Relaxed surfaces of Gd2Ta2O5N2 (I4122)

Miller indices refer to the conventional cell with roughly a = 7.4 Å, c = 10.4 Å. A slab's termination, or an adsorbate's site, needn't be the most stable one. Unless it was free, the lattice is the bulk crystal's, which may come from another functional.

A (101) slab (16 Gd, 16 N, 40 O and 16 Ta atoms), relaxed in r2SCAN with the first 36 atoms held:
88
Lattice="7.388 0 0 0.0467 12.7693 0 0 0 27.4316" pbc="T T F"
Ta 1.944 1.055 11.805
Ta 5.584 1.087 11.849
Gd 0.077 4.302 11.805
Ta 3.802 4.31 11.761
Ta 5.661 7.44 11.805
Ta 1.913 7.471 11.849
Ta 0.132 10.695 11.761
Gd 3.794 10.687 11.805
N 3.764 0.532 12.209
N 0.093 6.917 12.209
O 5.29 3.041 12.289
O 2.183 3.084 12.35
O 1.619 9.426 12.289
O 5.9 9.469 12.35
N 6.048 0.861 13.716
N 2.377 7.246 13.716
O 1.596 0.917 13.795
O 5.313 7.302 13.795
O 3.787 4.596 13.856
O 0.117 10.98 13.856
O 0.093 4.301 14.065
O 3.811 10.686 14.065
Gd 3.78 0.05 14.811
Ta 0.055 0.094 14.818
Gd 1.936 3.237 14.826
Gd 5.639 3.231 14.818
Gd 0.109 6.434 14.811
Ta 3.772 6.478 14.818
Gd 1.968 9.616 14.818
Gd 5.653 9.621 14.826
O 3.787 2.177 15.571
O 0.117 8.562 15.571
O 5.391 5.518 15.78
O 2.285 5.561 15.841
O 1.721 11.903 15.78
O 6.002 11.946 15.841
O 2.267 2.813 7.771
N 5.887 9.473 7.817
O 5.416 3.137 7.921
O 0.057 6.66 7.946
O 1.681 9.45 7.915
O 3.815 6.445 8.198
O 0.14 12.766 8.261
Ta 7.384 8.588 8.523
Gd 0.216 2.119 8.811
Ta 3.838 2.467 8.783
Gd 3.833 8.55 8.807
Gd 5.641 5.422 8.865
Gd 1.888 5.593 8.859
Gd 5.833 11.506 8.929
Gd 1.742 11.473 9.004
O 0.157 4.289 9.632
O 3.799 10.773 9.603
O 5.112 1.194 9.759
O 2.353 1.312 9.88
N 3.706 3.953 9.878
O 1.695 7.61 9.867
O 5.996 7.701 9.895
N 0.081 10.134 9.941
O 0.041 1.834 11.244
O 3.797 8.263 11.345
N 1.529 11.984 11.433
O 6.008 11.958 11.381
O 2.277 5.542 11.453
N 5.212 5.58 11.459
N 0.148 1.804 15.894
N 3.789 8.097 15.937
O 2.038 9.651 17.117
O 3.88 12.7 17.143
N 5.534 9.689 17.184
O 6.084 3.543 17.561
Ta 0.156 2.045 17.74
Ta 5.573 5.469 17.677
O 0.122 6.055 17.68
N 1.493 3.536 17.834
Ta 2.124 5.388 17.76
Gd 0.089 8.699 17.825
Ta 3.803 8.728 17.77
Ta 5.55 11.509 17.772
Ta 2.03 11.594 17.773
Gd 3.822 2.082 17.855
O 1.628 0.795 18.254
O 5.953 1.014 18.348
N 3.878 4.843 18.325
O 5.249 7.316 18.316
N 0.134 11.163 18.319
O 2.407 7.325 18.387
N 3.691 10.707 18.647

A (100) slab (12 Gd, 12 N, 30 O and 12 Ta atoms), relaxed in r2SCAN with the first 32 atoms held:
66
Lattice="7.3646 0 0 0 10.4811 0 0 0 26.4449" pbc="T T F"
Ta 1.841 6.551 11.328
O 3.682 0 11.381
Gd 1.841 1.31 11.372
Gd 5.523 1.31 11.39
O 0 2.62 11.381
O 3.682 3.09 11.381
O 0 5.71 11.381
Ta 5.523 6.551 11.435
O 3.682 7.391 11.381
O 0 10.012 11.381
N 5.097 5.241 12.796
N 5.95 7.861 12.796
O 2.096 5.241 12.967
O 1.586 7.861 12.967
Ta 3.736 3.93 13.222
Gd 7.356 3.93 13.222
Gd 3.691 9.171 13.222
Ta 7.311 9.171 13.222
O 1.586 0 13.478
O 2.096 2.62 13.478
N 5.95 0 13.649
N 5.097 2.62 13.649
Ta 5.523 1.31 15.01
O 3.682 0.469 15.064
Ta 1.841 1.31 15.117
O 0 2.151 15.064
O 3.682 4.771 15.064
O 0 5.241 15.064
Gd 1.841 6.551 15.073
Gd 5.523 6.551 15.055
O 3.682 7.861 15.064
O 0 8.33 15.064
Ta 1.975 1.046 7.743
O 3.865 4.421 7.651
O 7.052 4.958 7.659
O 3.394 10.401 7.732
Gd 5.355 5.992 7.77
N 0.673 10.403 8.347
N 2.195 2.303 9.111
O 5.795 7.769 9.347
Ta 3.728 3.764 9.42
O 5.364 2.728 9.472
Gd 0.078 4.08 9.593
Gd 3.782 9.108 9.607
Ta 7.208 9.175 9.619
O 5.565 10.301 9.651
O 5.173 5.279 9.848
N 2.351 5.141 10.116
N 1.341 8.039 10.055
N 2.351 2.72 16.329
N 1.341 10.303 16.39
O 5.173 2.582 16.597
O 5.565 8.041 16.794
Gd 3.782 9.234 16.838
Ta 7.208 9.167 16.826
Gd 0.078 3.781 16.852
Ta 3.728 4.097 17.025
O 5.364 5.132 16.973
O 5.795 0.092 17.098
N 2.195 5.558 17.334
N 0.673 7.939 18.098
Gd 5.355 1.869 18.675
Ta 1.975 6.814 18.702
O 3.394 7.941 18.713
O 7.052 2.903 18.786
O 3.865 3.44 18.794

A (213) slab (20 Gd, 20 N, 50 O and 20 Ta atoms), relaxed in r2SCAN with the first 43 atoms held:
110
Lattice="7.388 0 0 3.6707 16.0535 0 0 0 27.2796" pbc="T T F"
O 5.15 7.269 11.524
N 2.214 7.291 11.618
N 7.318 13.273 11.662
O 3.624 12.686 11.801
N 1.363 2.026 11.983
O 5.816 2.049 12.078
Gd 3.631 3.385 12.097
Ta 7.356 3.361 12.135
O 1.456 4.735 12.123
O 5.737 4.718 12.05
Gd 5.475 11.426 12.103
Gd 9.161 11.424 12.095
O 7.318 10.152 12.4
O 3.624 9.8 12.483
O 5.792 15.568 12.677
O 8.899 15.586 12.75
N 7.318 7.03 13.138
Ta 1.75 6.382 13.264
Ta 5.498 6.394 13.316
Ta 7.28 14.334 13.281
Gd 3.617 14.372 13.305
O 3.624 5.435 13.515
O 8.82 13.187 13.92
N 5.885 13.209 14.015
N 7.318 3.137 14.059
O 3.624 2.55 14.197
N 5.034 7.944 14.38
O 9.408 10.636 14.447
Gd 1.773 1.288 14.491
Gd 5.475 1.29 14.5
O 2.098 7.967 14.474
Ta 3.639 9.279 14.532
Gd 7.302 9.302 14.494
O 5.126 10.653 14.519
O 7.318 0.016 14.797
O 7.295 15.718 14.88
O 1.511 5.45 15.146
O 5.792 5.433 15.074
N 3.601 12.948 15.535
Gd 3.617 4.237 15.701
Ta 7.28 4.199 15.678
Ta 5.421 12.299 15.66
Ta 9.168 12.312 15.713
O 5.821 3.901 7.943
O 1.572 3.71 7.99
N 3.839 10.95 8.024
O 7.553 10.152 8.118
O 6.677 12.594 8.096
Ta 7.286 2.912 8.591
Ta 5.675 10.95 8.631
Gd 3.563 2.423 8.691
Ta 9.338 10.694 8.667
O 1.381 1.438 9.162
N 6.007 1.469 9.183
N 3.638 7.057 9.261
O 7.344 6.7 9.546
N 9.038 12.24 9.626
Gd 1.851 5.592 9.714
Gd 5.459 5.563 9.688
Ta 7.281 13.55 9.741
O 5.837 14.839 9.721
O 8.698 14.879 9.709
Gd 3.606 13.65 9.808
O 3.633 4.116 9.998
O 5.443 12.231 10.048
O 7.334 3.931 10.137
O 5.492 9.634 10.089
O 9.493 9.59 10.194
Ta 5.489 0.518 10.741
N 3.637 1.169 10.653
Ta 3.63 8.237 10.692
Ta 1.803 0.524 10.83
Gd 7.346 8.292 11.019
O 3.609 15.562 11.034
O 7.284 11.327 15.992
O 1.494 3.113 16.375
N 5.81 3.139 16.443
N 3.598 8.86 16.485
O 7.278 8.388 16.612
N 8.66 13.894 16.717
O 5.801 13.939 16.805
O 1.985 0.523 16.854
O 5.206 0.536 16.913
Gd 3.579 15.197 16.944
Ta 7.309 15.303 17.06
Gd 1.798 7.335 17.207
Gd 5.409 7.312 17.237
O 7.336 5.528 17.32
O 3.608 5.727 17.396
O 9.604 11.454 17.498
O 5.033 11.499 17.612
Ta 5.554 2.194 18.044
Ta 3.553 9.934 18.02
Ta 1.689 2.215 18.067
Gd 7.312 10.197 18.147
O 7.304 1.246 18.345
N 3.612 2.511 18.284
O 5.227 9.056 18.639
N 9.414 9.069 18.695
Gd 8.952 13.27 18.939
O 3.591 14.141 18.918
N 7.291 14.886 18.894
Gd 5.61 13.257 18.98
Ta 7.352 5.15 19.154
N 1.261 3.595 19.284
O 5.869 3.587 19.347
Gd 3.584 4.712 19.304
O 5.707 6.129 19.388
O 1.47 6.219 19.438
O 7.303 11.917 19.508

A (301) slab (20 Gd, 20 N, 50 O and 20 Ta atoms), relaxed in r2SCAN with the first 44 atoms held:
110
Lattice="7.3646 0 0 3.6823 16.1472 0 0 0 27.8535" pbc="T T F"
Ta 1.841 5.551 11.629
Ta 5.523 5.526 11.733
Ta 3.629 13.612 11.681
Gd 7.374 13.612 11.681
O 3.682 6.357 11.873
O 5.268 14.829 12.228
N 9.632 14.79 12.395
O 7.365 8.908 12.47
O 3.682 9.365 12.577
O 2.096 1.233 12.826
N 5.097 3.94 12.76
Ta 3.736 2.567 12.876
Gd 7.356 2.567 12.876
O 2.096 3.901 12.926
Gd 5.523 10.639 12.885
Gd 9.206 10.643 12.867
N 5.097 1.194 12.993
O 7.365 11.916 13.175
O 3.682 12.374 13.282
N 5.95 6.491 13.357
O 1.586 6.452 13.524
O 7.365 14.925 13.88
Ta 9.206 15.756 14.019
Gd 3.691 7.67 14.071
Ta 7.311 7.67 14.071
Ta 5.523 15.731 14.124
O 7.365 0.415 14.263
O 8.95 8.887 14.619
N 5.95 8.848 14.786
O 3.682 2.966 14.861
O 7.365 3.423 14.968
N 5.097 14.145 15.15
O 9.461 11.438 15.216
Gd 1.841 4.697 15.275
Gd 5.523 4.701 15.258
Ta 3.736 12.772 15.266
Gd 7.356 12.772 15.266
O 9.461 14.106 15.317
N 5.097 11.399 15.383
O 3.682 5.974 15.565
N 2.268 0.549 15.747
O 7.365 6.431 15.672
O 5.268 0.51 15.914
O 3.682 8.983 16.27
O 3.65 4.685 7.691
O 7.366 5.058 7.914
Gd 1.903 6.12 8.335
Gd 5.476 6.186 8.286
O 7.289 7.973 8.434
O 3.66 7.509 8.482
O 3.45 11.468 8.636
N 2.058 2.151 8.722
O 5.285 2.225 8.903
Ta 3.541 3.272 9.026
O 7.075 12.092 9.041
Gd 7.375 3.34 9.268
Ta 9.029 11.52 9.428
Ta 5.198 11.856 9.52
O 4.268 13.689 9.825
O 5.245 4.735 9.906
N 2.335 4.58 10.067
O 5.348 10.085 10.13
Ta 7.427 8.377 10.235
N 8.838 9.887 10.227
O 7.411 15.356 10.331
Gd 3.628 8.361 10.441
Gd 1.989 0.614 10.496
N 8.79 7.146 10.547
O 5.784 7.323 10.548
Gd 5.32 0.701 10.58
O 7.353 1.6 10.869
O 3.635 2.208 10.926
N 9.421 12.439 10.998
O 5.428 12.284 11.357
O 7.365 4.735 11.506
Gd 7.355 1.506 16.385
Ta 3.595 1.74 16.42
Ta 5.475 9.879 16.458
Ta 9.196 9.737 16.592
O 7.373 10.581 16.716
O 5.438 2.926 16.885
N 2.426 3.137 17.206
O 3.669 13.262 17.272
O 7.391 13.548 17.437
O 5.427 5.471 17.486
N 8.794 7.943 17.497
Ta 7.276 6.818 17.59
Gd 3.748 7.009 17.658
O 5.849 8.044 17.789
O 3.823 0.539 18.051
N 9.746 10.67 18.125
Gd 9.236 14.851 18.087
O 3.775 16.098 18.086
O 5.186 10.672 18.229
Gd 5.622 14.821 18.159
O 7.468 2.632 18.494
Ta 5.936 3.831 18.496
N 7.638 5.188 18.699
Gd 7.466 11.796 18.747
Ta 3.602 12.123 18.786
Ta 1.892 3.973 18.894
O 3.054 5.409 19.025
O 5.341 12.997 19.394
N 9.457 13.002 19.476
N 4.887 2.931 19.753
Ta 3.922 1.157 19.87
O 2.212 0.047 20.047
Gd 7.558 1.06 20.055
N 5.382 0.115 20.228
O 2.041 2.725 20.294

A (101) slab (32 Gd, 32 N, 80 O and 32 Ta atoms), relaxed in r2SCAN with the first 72 atoms held:
176
Lattice="12.7694 0 0 -0.054 14.7759 0 0 0 27.4316" pbc="T T F"
Ta 1.08 1.808 11.849
Ta 7.434 1.754 11.805
Ta 4.297 3.601 11.761
Gd 10.674 3.633 11.805
Ta 1.036 5.448 11.805
Ta 7.451 5.502 11.849
Gd 4.276 7.326 11.805
Ta 10.668 7.295 11.761
Ta 7.407 9.142 11.805
Ta 1.053 9.196 11.849
Ta 4.27 10.989 11.761
Gd 10.647 11.02 11.805
Ta 1.009 12.836 11.805
Ta 7.424 12.89 11.849
Gd 4.249 14.714 11.805
Ta 10.641 14.683 11.761
N 0.519 3.626 12.209
N 6.89 7.32 12.209
N 0.492 11.014 12.209
N 6.863 14.708 12.209
O 9.464 1.522 12.35
O 3.033 2.109 12.289
O 3.065 5.216 12.35
O 9.405 5.803 12.289
O 9.437 8.91 12.35
O 3.006 9.497 12.289
O 3.038 12.604 12.35
O 9.378 13.191 12.289
N 0.856 1.343 13.716
N 7.227 5.037 13.716
N 0.829 8.731 13.716
N 7.2 12.425 13.716
O 7.294 2.102 13.795
O 0.896 5.796 13.795
O 7.267 9.49 13.795
O 0.869 13.184 13.795
O 4.582 3.617 13.856
O 10.954 7.311 13.856
O 4.555 11.005 13.856
O 10.927 14.699 13.856
O 10.673 3.616 14.065
O 4.274 7.31 14.065
O 10.646 11.004 14.065
O 4.247 14.698 14.065
Gd 3.225 1.761 14.818
Gd 9.615 1.77 14.826
Gd 0.036 3.608 14.811
Ta 6.465 3.639 14.818
Gd 3.217 5.464 14.826
Gd 9.596 5.455 14.818
Ta 0.067 7.333 14.818
Gd 6.408 7.302 14.811
Gd 3.198 9.149 14.818
Gd 9.588 9.158 14.826
Gd 0.009 10.996 14.811
Ta 6.438 11.027 14.818
Gd 9.569 12.843 14.818
Gd 3.19 12.852 14.826
Ta 0.04 14.721 14.818
Gd 6.381 14.69 14.811
O 2.164 3.609 15.571
O 8.535 7.303 15.571
O 2.137 10.997 15.571
O 8.508 14.691 15.571
O 11.941 1.429 15.841
O 5.511 2.017 15.78
O 5.543 5.123 15.841
O 11.882 5.711 15.78
O 11.914 8.817 15.841
O 5.484 9.405 15.78
O 5.516 12.511 15.841
O 11.855 13.099 15.78
N 9.468 1.536 7.816
O 2.789 5.127 7.768
N 9.441 8.923 7.816
O 2.762 12.515 7.768
O 3.131 1.981 7.923
O 9.429 5.741 7.915
O 6.634 7.355 7.948
O 3.104 9.369 7.922
O 9.402 13.129 7.915
O 6.607 14.743 7.948
O 6.432 3.595 8.199
O 6.405 10.983 8.199
O 12.74 7.292 8.26
O 12.713 14.68 8.26
Ta 8.588 0.034 8.523
Ta 8.561 7.422 8.523
Ta 2.453 3.557 8.783
Gd 8.537 3.583 8.808
Gd 2.092 7.175 8.81
Ta 2.425 10.945 8.783
Gd 8.51 10.971 8.808
Gd 2.065 14.562 8.81
Gd 11.502 1.596 8.929
Gd 5.414 1.766 8.865
Gd 5.575 5.519 8.862
Gd 11.475 8.984 8.929
Gd 5.386 9.154 8.865
Gd 5.548 12.907 8.862
Gd 11.451 5.687 9.003
Gd 11.424 13.075 9.003
O 10.76 3.627 9.603
O 4.262 7.245 9.631
O 10.733 11.015 9.603
O 4.235 14.633 9.631
O 1.183 2.281 9.759
O 1.156 9.668 9.759
O 7.697 1.419 9.896
N 3.939 3.697 9.878
O 1.295 5.039 9.88
O 7.591 5.721 9.868
N 10.108 7.344 9.94
O 7.67 8.807 9.896
N 3.912 11.085 9.878
O 1.268 12.427 9.88
O 7.565 13.109 9.867
N 10.081 14.732 9.94
O 1.807 7.353 11.244
O 1.78 14.741 11.244
O 8.249 3.621 11.344
O 8.222 11.009 11.344
O 11.953 1.423 11.381
N 11.962 5.903 11.432
O 11.926 8.811 11.381
N 11.935 13.291 11.432
N 5.571 2.196 11.459
O 5.523 5.132 11.451
N 5.544 9.584 11.459
O 5.496 12.519 11.451
N 8.084 3.629 15.937
N 1.777 7.247 15.893
N 8.056 11.017 15.937
N 1.75 14.635 15.893
O 12.687 3.557 17.143
O 9.633 5.386 17.117
O 12.66 10.944 17.143
O 9.605 12.773 17.117
N 9.683 1.89 17.184
N 9.655 9.279 17.184
O 3.536 1.319 17.561
O 3.511 8.704 17.561
Ta 5.462 1.836 17.677
Ta 2.019 7.241 17.74
O 6.024 7.288 17.69
Ta 5.435 9.223 17.678
Ta 1.991 14.628 17.74
O 5.998 14.676 17.686
Ta 11.503 1.878 17.773
Ta 8.714 3.618 17.769
Ta 5.367 5.285 17.76
Ta 11.575 5.398 17.772
N 3.512 5.905 17.829
Gd 8.675 7.331 17.825
Ta 11.476 9.265 17.773
Ta 8.688 11.005 17.77
Ta 5.341 12.672 17.76
Ta 11.547 12.787 17.773
N 3.486 13.295 17.831
Gd 8.647 14.719 17.825
Gd 2.071 3.574 17.855
Gd 2.041 10.965 17.855
O 1.005 1.438 18.346
O 7.308 2.166 18.314
N 4.83 3.527 18.327
O 0.773 5.765 18.256
N 11.136 7.297 18.318
O 0.979 8.827 18.346
O 7.281 9.554 18.315
N 4.802 10.915 18.326
O 0.747 13.151 18.255
N 11.109 14.683 18.319
O 7.308 5.006 18.385
O 7.279 12.396 18.386
N 10.695 3.737 18.647
N 10.667 11.125 18.648
